Relaxed point defects in KSr15Ir8Ta8O48 (R3)

Each is one defect in a periodic cell, named by the atoms that it adds and removes. Nearby atoms may have rearranged, and its site needn't be the most stable one. Unless it was free, the lattice is the bulk crystal's, which may come from another functional.

One O vacancy (Ir8KO47Sr15Ta8, net moment 0.9 μB), relaxed in r2SCAN:
79
Lattice="-5.6529 -3.2637 -9.1126 0 -6.5274 9.1126 0 0 27.3378" pbc="T T T"
Ir -5.634 -3.272 -5.701
Sr -2.815 -1.627 -4.504
O -4.397 -5.454 -2.325
Ir -2.828 -1.652 -1.135
O -4.149 -2.694 0.02
Sr -2.826 -4.861 0.056
O -4.281 -8.719 2.286
O -4.42 -4.302 2.286
O -1.535 -3.818 2.293
Ir -2.823 -4.904 3.415
O -4.128 -5.916 4.635
Sr -5.632 -3.272 4.601
O -3.064 -3.261 4.584
Sr -0.011 -3.271 4.564
O -1.287 -1.03 4.558
Ta -2.839 -1.641 5.699
O -1.56 -7.127 6.773
Sr -2.857 -4.894 6.843
O -1.575 -2.646 6.84
O -4.403 -7.485 6.891
O -5.589 -4.948 6.894
Ir -0.011 -3.261 7.966
Sr -5.637 -6.548 9.147
O -1.409 -4.231 9.104
O -4.23 -4.018 9.139
Sr -2.891 -1.708 9.082
O -0.271 -1.613 9.141
O -3.049 -6.547 9.175
Ta -2.823 -4.922 10.256
Ta -0.013 -0.008 10.262
O -2.662 -3.249 11.317
O -5.395 -8.195 11.374
Sr -2.802 -8.13 11.394
O -4.321 -5.504 11.41
Sr -0.073 -3.26 11.36
O -1.572 -5.821 11.462
Sr -5.608 -3.271 11.466
Ir -5.65 -6.536 12.529
Ir -2.833 -1.636 12.535
O -4.067 -7.161 13.637
O -1.239 -2.29 13.626
Sr -2.826 -4.921 13.688
O -0.17 -4.886 13.698
O -4.132 -2.714 13.681
Ta -0.012 -3.279 14.813
O -4.316 -8.684 15.891
Sr -5.638 -6.538 15.94
O -2.585 -6.548 15.926
Sr -0.024 -6.52 15.95
O -4.375 -4.287 15.907
O -1.537 -3.911 15.876
Sr -2.878 -1.682 15.904
Ir -2.823 -4.895 17.084
Ir -0.237 -0.165 17.291
O -4.13 -5.992 18.247
O -1.254 -5.509 18.231
O -2.886 -3.156 18.18
O -1.488 -2.57 20.417
O -1.53 -7.091 20.502
O -5.441 -4.948 20.489
Sr -2.839 -4.91 20.476
O -4.407 -7.516 20.552
O -4.035 -3.934 22.719
O -1.289 -4.356 22.831
O -0.258 -1.617 22.802
O -3.022 -6.553 22.864
Ta -2.833 -4.919 23.941
Ta -0.012 -0.008 23.948
O -5.432 -8.155 24.986
O -2.618 -3.279 25.009
O -1.661 -5.925 25.2
O -4.032 -7.133 27.308
O -1.292 -2.423 27.284
K -0.013 -0.023 27.331
O -0.25 -5.003 27.485
Ta -2.881 -8.163 28.496
Ta -0.012 -3.272 28.483
O -2.531 -6.537 29.533
O -1.244 -5.527 31.874
